Relaxed structures from a DFT study of Ni on Zn's site in ZnO (P63mc)

They can include metastable forms and reference structures, such as a clean host or a free molecule. Learned potentials proposed many of the starting structures, and made any amorphous part.

A periodic cell (NiO150Zn149, net moment 2 μB), relaxed in r2SCAN:
300
Lattice="16.1778 0 0 -8.0889 14.0103 0 0 0 15.6339" pbc="T T T"
Zn -0.017 1.901 0.002
Zn 3.251 1.901 0.002
Zn -1.628 4.683 0.001
Zn 4.862 4.683 0.001
Zn 8.088 4.663 -0.001
Zn 11.324 4.663 -0.001
Zn -3.241 7.475 0
Zn 6.476 7.475 0
Zn 9.706 7.458 0.002
Zn -4.867 10.265 0.007
Zn -1.624 10.275 -0.001
Zn 1.617 10.276 -0.001
Zn 4.858 10.275 -0.001
Zn 8.101 10.265 0.007
Zn -3.257 13.071 -0.001
Zn 6.491 13.071 -0.001
O -6.472 13.068 1.923
O -0.001 1.869 1.977
O 3.235 1.869 1.977
O 6.469 1.865 1.976
O 9.706 1.864 1.977
O 12.943 1.865 1.976
O -1.619 4.67 1.979
O 1.617 4.672 1.976
O 4.853 4.67 1.979
O 8.088 4.665 1.977
O 11.324 4.665 1.977
O -3.237 7.469 1.979
O -0.001 7.473 1.977
O 3.236 7.473 1.977
O 6.471 7.469 1.979
O 9.706 7.463 1.98
O -4.856 10.263 1.984
O -1.62 10.273 1.978
O 1.617 10.274 1.977
O 4.854 10.273 1.978
O 8.09 10.263 1.984
O -3.24 13.074 1.976
O -0.003 13.073 1.977
O 3.237 13.073 1.977
O 6.475 13.074 1.976
Zn 1.617 0.92 2.585
Zn 4.851 0.93 2.604
Zn 8.087 0.931 2.604
Zn 11.325 0.931 2.604
Zn 14.561 0.93 2.604
Zn 0.001 3.738 2.606
Zn 3.234 3.738 2.606
Zn 6.469 3.732 2.605
Zn 9.706 3.732 2.604
Zn 12.943 3.732 2.605
Zn -1.618 6.538 2.606
Zn 1.617 6.54 2.603
Zn 4.852 6.538 2.606
Zn 8.087 6.532 2.606
Zn 11.325 6.532 2.606
Zn -3.235 9.337 2.608
Zn -0.001 9.341 2.605
Zn 3.235 9.341 2.605
Zn 6.469 9.337 2.608
Zn 9.706 9.329 2.611
Zn -4.867 12.138 2.583
Zn -1.622 12.141 2.604
Zn 1.617 12.142 2.604
Zn 4.857 12.141 2.604
Zn 8.101 12.138 2.583
O 1.617 0.928 4.566
O 4.851 0.932 4.582
O 8.088 0.932 4.582
O 11.324 0.932 4.582
O 14.561 0.932 4.582
O 0 3.735 4.583
O 3.234 3.735 4.583
O 6.47 3.733 4.583
O 9.706 3.733 4.583
O 12.942 3.733 4.583
O -1.618 6.538 4.584
O 1.617 6.539 4.582
O 4.852 6.537 4.584
O 8.088 6.535 4.585
O 11.324 6.535 4.585
O -3.236 9.339 4.586
O -0.001 9.341 4.583
O 3.235 9.341 4.583
O 6.47 9.339 4.586
O 9.706 9.336 4.588
O -4.858 12.141 4.567
O -1.62 12.141 4.582
O 1.617 12.143 4.583
O 4.854 12.141 4.582
O 8.093 12.141 4.567
Zn 0.003 1.864 5.204
Zn 3.231 1.864 5.204
Zn 6.469 1.865 5.21
Zn 9.706 1.865 5.21
Zn 12.943 1.865 5.21
Zn -1.619 4.669 5.209
Zn 1.617 4.671 5.209
Zn 4.853 4.669 5.209
Zn 8.088 4.667 5.21
Zn 11.324 4.667 5.21
Zn -3.237 7.471 5.211
Zn -0.001 7.473 5.21
Zn 3.235 7.473 5.21
Zn 6.471 7.471 5.211
Zn 9.706 7.468 5.213
Zn -4.855 10.277 5.206
Zn -1.619 10.274 5.211
Zn 1.617 10.274 5.21
Zn 4.853 10.274 5.211
Zn 8.089 10.277 5.206
Zn -6.472 13.074 5.207
Zn -3.242 13.072 5.204
Zn -0.002 13.074 5.21
Zn 3.236 13.074 5.21
Zn 6.476 13.072 5.204
O 0.001 1.867 7.184
O 3.233 1.867 7.184
O 6.47 1.866 7.188
O 9.706 1.866 7.188
O 12.942 1.866 7.188
O -1.619 4.671 7.188
O 1.617 4.672 7.187
O 4.854 4.67 7.188
O 8.088 4.668 7.189
O 11.324 4.668 7.189
O -3.237 7.473 7.19
O -0.001 7.473 7.188
O 3.235 7.473 7.188
O 6.471 7.472 7.19
O 9.706 7.471 7.191
O -4.855 10.277 7.186
O -1.619 10.275 7.19
O 1.617 10.274 7.189
O 4.853 10.275 7.19
O 8.089 10.277 7.186
O -6.472 13.077 7.185
O -3.239 13.074 7.184
O -0.002 13.075 7.189
O 3.236 13.075 7.189
O 6.474 13.074 7.184
Zn 1.617 0.933 7.816
Zn 4.851 0.932 7.812
Zn 8.088 0.933 7.816
Zn 11.324 0.933 7.816
Zn 14.561 0.931 7.812
Zn -0.001 3.736 7.81
Zn 3.235 3.736 7.81
Zn 6.47 3.735 7.815
Zn 9.706 3.734 7.816
Zn 12.942 3.734 7.815
Zn -1.619 6.539 7.815
Zn 1.617 6.54 7.815
Zn 4.853 6.539 7.815
Zn 8.088 6.536 7.816
Zn 11.324 6.536 7.816
Zn -3.238 9.341 7.815
Zn -0.001 9.341 7.816
Zn 3.235 9.341 7.816
Zn 6.473 9.341 7.815
Zn 9.706 9.341 7.814
Zn -4.856 12.143 7.818
Zn -1.621 12.143 7.816
Zn 1.617 12.143 7.816
Zn 4.856 12.143 7.816
Zn 8.09 12.143 7.818
O 1.617 0.936 9.796
O 4.853 0.932 9.791
O 8.088 0.933 9.794
O 11.324 0.933 9.794
O 14.559 0.932 9.791
O -0.001 3.74 9.789
O 3.235 3.74 9.789
O 6.47 3.735 9.793
O 9.706 3.735 9.794
O 12.942 3.735 9.793
O -1.619 6.541 9.793
O 1.617 6.542 9.793
O 4.853 6.541 9.793
O 8.088 6.537 9.794
O 11.324 6.537 9.794
O -3.239 9.343 9.794
O -0.002 9.343 9.795
O 3.236 9.343 9.795
O 6.473 9.342 9.794
O 9.706 9.34 9.793
O -4.858 12.145 9.797
O -1.622 12.144 9.796
O 1.617 12.143 9.795
O 4.856 12.144 9.796
O 8.092 12.145 9.797
Zn -0.004 1.873 10.413
Zn 3.238 1.873 10.413
Zn 6.47 1.867 10.42
Zn 9.706 1.867 10.421
Zn 12.942 1.867 10.42
Zn -1.619 4.673 10.419
Zn 1.617 4.673 10.418
Zn 4.854 4.673 10.419
Zn 8.088 4.669 10.421
Zn 11.324 4.669 10.421
Zn -3.238 7.474 10.421
Zn -0.001 7.474 10.421
Zn 3.236 7.474 10.421
Zn 6.472 7.474 10.421
Zn 9.706 7.472 10.42
Zn -4.856 10.276 10.424
Zn -1.621 10.275 10.422
Zn 1.617 10.275 10.422
Zn 4.855 10.275 10.422
Zn 8.09 10.276 10.424
Zn -6.472 13.08 10.432
Zn -3.24 13.076 10.427
Zn -0.002 13.075 10.421
Zn 3.236 13.075 10.421
Zn 6.474 13.076 10.427
O -0.009 1.88 12.391
O 3.243 1.88 12.391
O 6.469 1.866 12.399
O 9.706 1.865 12.4
O 12.943 1.867 12.399
O -1.623 4.676 12.397
O 1.617 4.676 12.396
O 4.857 4.676 12.397
O 8.088 4.668 12.399
O 11.324 4.668 12.399
O -3.24 7.475 12.399
O -0.002 7.476 12.399
O 3.236 7.476 12.399
O 6.474 7.475 12.399
O 9.706 7.469 12.398
O -4.858 10.278 12.402
O -1.622 10.276 12.4
O 1.617 10.276 12.4
O 4.856 10.276 12.4
O 8.092 10.278 12.402
O -6.472 13.092 12.415
O -3.246 13.075 12.407
O -0.003 13.075 12.401
O 3.238 13.074 12.401
O 6.48 13.075 12.407
Zn 4.85 0.935 13.027
Zn 8.087 0.933 13.026
Zn 11.324 0.933 13.026
Zn 14.561 0.935 13.026
Zn 1.617 0.964 13.01
Zn -0.003 3.747 13.024
Zn 3.237 3.747 13.024
Zn 6.47 3.735 13.026
Zn 9.706 3.734 13.027
Zn 12.942 3.735 13.026
Zn -1.621 6.543 13.026
Zn 1.617 6.544 13.026
Zn 4.855 6.543 13.026
Zn 8.088 6.536 13.027
Zn 11.324 6.536 13.027
Zn -3.24 9.342 13.029
Zn -0.002 9.344 13.027
Zn 3.236 9.344 13.027
Zn 6.474 9.342 13.029
Zn 9.706 9.335 13.029
Zn -4.861 12.14 13.044
Zn -1.622 12.143 13.029
Zn 1.617 12.144 13.027
Zn 4.857 12.143 13.029
Zn 8.095 12.14 13.044
O 4.846 0.931 15.006
O 8.086 0.931 15.005
O 11.326 0.931 15.005
O 14.566 0.931 15.006
O 1.617 1.025 14.986
O 6.469 3.732 15.005
O 9.706 3.73 15.005
O 12.943 3.732 15.005
O -0.008 3.762 15.002
O 3.242 3.762 15.002
O -1.622 6.547 15.004
O 1.617 6.549 15.004
O 4.856 6.547 15.004
O 8.086 6.531 15.005
O 11.326 6.531 15.005
O -3.241 9.342 15.007
O -0.003 9.347 15.006
O 3.237 9.347 15.006
O 6.476 9.341 15.007
O 9.706 9.321 15.005
O -4.884 12.128 15.026
O -1.631 12.145 15.007
O 1.617 12.145 15.006
O 4.865 12.145 15.007
O 8.118 12.128 15.026
Zn 6.468 1.863 15.632
Zn 9.706 1.862 15.632
Zn 12.944 1.863 15.632
Zn 1.617 4.68 15.63
Zn -0.003 7.478 15.632
Zn 3.237 7.478 15.632
Zn -0.006 13.073 15.632
Zn 3.241 13.073 15.632
Ni -6.472 13.153 15.58
